Relaxed crystal structures

Ca2Pt8Si (P-6m2), relaxed in r2SCAN:
{"group": "P-6m2", "cell": {"a": 5.409, "c": 7.919}, "sites": [["Ca", "1a", 0, 0, 0], ["Ca", "1b", 0, 0, 0.5], ["Pt", "1c", "1/3", "2/3", 0], ["Pt", "1e", "2/3", "1/3", 0], ["Pt", "6n", 0.5041, 0.4959, 0.2827], ["Si", "1d", "1/3", "2/3", 0.5]]}

CaZn2In (P63/mmc), relaxed in r2SCAN:
{"group": "P6_3/mmc", "cell": {"a": 4.798, "c": 8.643}, "sites": [["Ca", "2a", 0, 0, 0], ["In", "2c", "1/3", "2/3", 0.25], ["Zn", "4f", "1/3", "2/3", 0.6106]]}
